Relaxed structures: Fm-3m LiF(100) on P42/mnm MgH2(110)

5 cells of LiF(100) on 2 of MgH2(110), with [031] along [001]; the film is strained by +0.7% and −4.7% in the plane and +1.7% along its normal. The learned potential PET-MAD placed the film on the substrate, for up to three pairs of terminations. DFT then relaxed up to 6 Å on each side of the interface, with the rest of the substrate held and the rest of the film rigid, and the same atoms of each slab alone.

The interface (45 F, 48 H, 45 Li and 24 Mg atoms), relaxed in r2SCAN+rVV10:
162
Lattice="5.9754 0 0 0 6.3181 0 0 0 50.4" pbc="T T F"
H 0.012 6.309 7.131
H 2.999 6.309 7.131
Mg 1.504 6.31 8.227
Mg 4.491 6.31 8.227
H 1.497 4.335 8.341
H 4.485 4.335 8.341
H 1.497 1.965 8.362
H 4.485 1.965 8.362
Mg 0.005 3.152 8.589
Mg 2.992 3.152 8.589
H 0.001 6.309 9.645
H 2.989 6.309 9.645
H 0.001 3.158 10.431
H 2.989 3.158 10.431
H 1.495 1.239 11.628
H 4.482 1.239 11.628
H 1.495 5.068 11.634
H 4.482 5.068 11.634
Mg 0.002 6.312 11.56
Mg 2.99 6.312 11.56
Mg 1.494 3.153 11.666
Mg 4.481 3.153 11.666
H 0 3.159 12.844
H 2.988 3.159 12.844
H 0 0 13.536
H 2.988 0 13.536
Mg 1.494 0 14.769
Mg 4.481 0 14.769
H 1.494 1.926 14.769
H 4.481 1.926 14.769
Mg 0 3.159 14.769
Mg 2.988 3.159 14.769
H 1.494 4.392 14.769
H 4.481 4.392 14.769
H 0 0 16.003
H 2.988 0 16.003
H 0 3.159 16.695
H 2.988 3.159 16.695
Mg 0 0 17.928
Mg 2.988 0 17.928
H 1.494 1.233 17.928
H 4.481 1.233 17.928
Mg 1.494 3.159 17.928
Mg 4.481 3.159 17.928
H 1.494 5.085 17.928
H 4.481 5.085 17.928
H 0 3.159 19.162
H 2.988 3.159 19.162
H 0 0 19.854
H 2.988 0 19.854
Mg -0.001 3.146 21.046
Mg 2.988 3.174 21.047
Mg 1.494 0.001 21.121
Mg 4.481 0.001 21.114
H 1.507 1.921 21.076
H 4.468 1.921 21.072
H 1.48 4.399 21.077
H 4.495 4.399 21.073
H 5.971 0.068 22.397
H 2.991 6.248 22.397
H 5.97 3.111 22.918
H 2.991 3.218 22.918
Mg 1.493 3.164 24.149
Mg 4.48 3.163 24.153
Mg 5.967 0.194 24.368
H 1.608 1.207 24.36
H 4.337 1.229 24.369
H 1.378 5.12 24.36
H 4.625 5.098 24.37
Mg 2.995 6.133 24.369
H 0.015 2.989 25.26
H 2.97 3.338 25.26
F 5.747 0.45 26.476
F 3.211 5.883 26.474
Li 3.852 1.365 26.911
Li 5.105 4.966 26.912
Li 0.318 2.62 27.008
Li 2.662 3.708 27.009
Li 1.491 0.006 27.138
F 2.038 1.874 27.233
F 0.945 4.457 27.232
F 4.479 3.166 27.266
F 1.491 0.007 29.143
F 3.9 1.217 29.125
Li 2.1 1.912 29.122
Li 4.478 3.166 29.14
Li 0.881 4.42 29.121
F 5.058 5.116 29.125
F 0.285 2.502 29.197
F 2.697 3.831 29.197
Li 5.675 0.639 29.283
Li 3.283 5.693 29.283
Li 1.491 0.007 31.209
F 5.672 0.634 31.213
Li 3.88 1.286 31.209
F 2.094 1.896 31.195
Li 0.303 2.545 31.183
F 4.479 3.167 31.196
Li 2.676 3.788 31.183
F 0.889 4.438 31.195
Li 5.077 5.047 31.209
F 3.285 5.7 31.213
F 1.491 0.008 33.221
Li 5.674 0.64 33.221
F 3.881 1.272 33.221
Li 2.088 1.904 33.221
F 0.296 2.536 33.221
Li 4.479 3.167 33.221
F 2.686 3.799 33.221
Li 0.893 4.431 33.221
F 5.076 5.063 33.221
Li 3.284 5.695 33.221
Li 1.491 0.008 35.236
F 5.674 0.64 35.236
Li 3.881 1.272 35.236
F 2.088 1.904 35.236
Li 0.296 2.536 35.236
F 4.479 3.167 35.236
Li 2.686 3.799 35.236
F 0.893 4.431 35.236
Li 5.076 5.063 35.236
F 3.284 5.695 35.236
F 1.491 0.008 37.252
Li 5.674 0.64 37.252
F 3.881 1.272 37.252
Li 2.088 1.904 37.252
F 0.296 2.536 37.252
Li 4.479 3.167 37.252
F 2.686 3.799 37.252
Li 0.893 4.431 37.252
F 5.076 5.063 37.252
Li 3.284 5.695 37.252
Li 1.491 0.008 39.268
F 5.674 0.64 39.268
Li 3.881 1.272 39.268
F 2.088 1.904 39.268
Li 0.296 2.536 39.268
F 4.479 3.167 39.268
Li 2.686 3.799 39.268
F 0.893 4.431 39.268
Li 5.076 5.063 39.268
F 3.284 5.695 39.268
F 1.493 0.008 41.286
Li 5.676 0.642 41.294
F 3.883 1.272 41.286
Li 2.091 1.906 41.294
F 0.298 2.536 41.286
Li 4.481 3.17 41.294
F 2.688 3.799 41.286
Li 0.896 4.433 41.294
F 5.078 5.063 41.286
Li 3.286 5.697 41.294
Li 1.493 0.006 43.255
F 5.677 0.641 43.336
Li 3.883 1.27 43.255
F 2.092 1.904 43.336
Li 0.298 2.533 43.255
F 4.482 3.168 43.336
Li 2.688 3.797 43.255
F 0.897 4.431 43.336
Li 5.078 5.061 43.255
F 3.287 5.695 43.336

The strained slab of Fm-3m LiF(100) alone (45 F and 45 Li atoms), relaxed in r2SCAN+rVV10:
90
Lattice="5.9754 0 0 0 6.3181 0 0 0 30.24" pbc="T T F"
F 5.675 0.641 7.032
F 2.09 1.905 7.032
F 4.48 3.168 7.032
F 0.895 4.432 7.032
F 3.285 5.696 7.032
Li 1.492 0.007 7.092
Li 3.882 1.271 7.092
Li 0.297 2.534 7.092
Li 2.687 3.798 7.092
Li 5.077 5.062 7.092
F 1.492 0.009 9.074
Li 5.674 0.64 9.061
F 3.882 1.273 9.074
Li 2.089 1.903 9.061
F 0.297 2.537 9.074
Li 4.479 3.167 9.061
F 2.687 3.8 9.074
Li 0.894 4.431 9.061
F 5.077 5.064 9.074
Li 3.284 5.694 9.061
Li 1.491 0.009 11.088
F 5.674 0.642 11.087
Li 3.881 1.272 11.088
F 2.089 1.905 11.087
Li 0.296 2.536 11.088
F 4.479 3.169 11.087
Li 2.686 3.799 11.088
F 0.894 4.433 11.087
Li 5.076 5.063 11.088
F 3.284 5.696 11.087
F 1.491 0.01 13.106
Li 5.674 0.642 13.106
F 3.881 1.274 13.106
Li 2.088 1.906 13.106
F 0.296 2.537 13.106
Li 4.479 3.169 13.106
F 2.686 3.801 13.106
Li 0.893 4.433 13.106
F 5.076 5.065 13.106
Li 3.284 5.697 13.106
Li 1.491 0.01 15.121
F 5.674 0.642 15.121
Li 3.881 1.274 15.121
F 2.088 1.906 15.121
Li 0.296 2.537 15.121
F 4.479 3.169 15.121
Li 2.686 3.801 15.121
F 0.893 4.433 15.121
Li 5.076 5.065 15.121
F 3.284 5.697 15.121
F 1.491 0.01 17.137
Li 5.674 0.642 17.137
F 3.881 1.274 17.137
Li 2.088 1.906 17.137
F 0.296 2.537 17.137
Li 4.479 3.169 17.137
F 2.686 3.801 17.137
Li 0.893 4.433 17.137
F 5.076 5.065 17.137
Li 3.284 5.697 17.137
Li 1.491 0.01 19.153
F 5.674 0.642 19.153
Li 3.881 1.274 19.153
F 2.088 1.906 19.153
Li 0.296 2.537 19.153
F 4.479 3.169 19.153
Li 2.686 3.801 19.153
F 0.893 4.433 19.153
Li 5.076 5.065 19.153
F 3.284 5.697 19.153
F 1.493 0.01 21.172
Li 5.676 0.644 21.179
F 3.883 1.274 21.172
Li 2.091 1.908 21.179
F 0.298 2.538 21.172
Li 4.481 3.171 21.179
F 2.688 3.801 21.172
Li 0.896 4.435 21.179
F 5.078 5.065 21.172
Li 3.286 5.699 21.179
Li 1.493 0.008 23.14
Li 3.883 1.272 23.14
Li 0.298 2.535 23.14
Li 2.688 3.799 23.14
Li 5.078 5.062 23.14
F 5.677 0.642 23.221
F 2.092 1.906 23.221
F 4.482 3.17 23.221
F 0.897 4.433 23.221
F 3.287 5.697 23.221
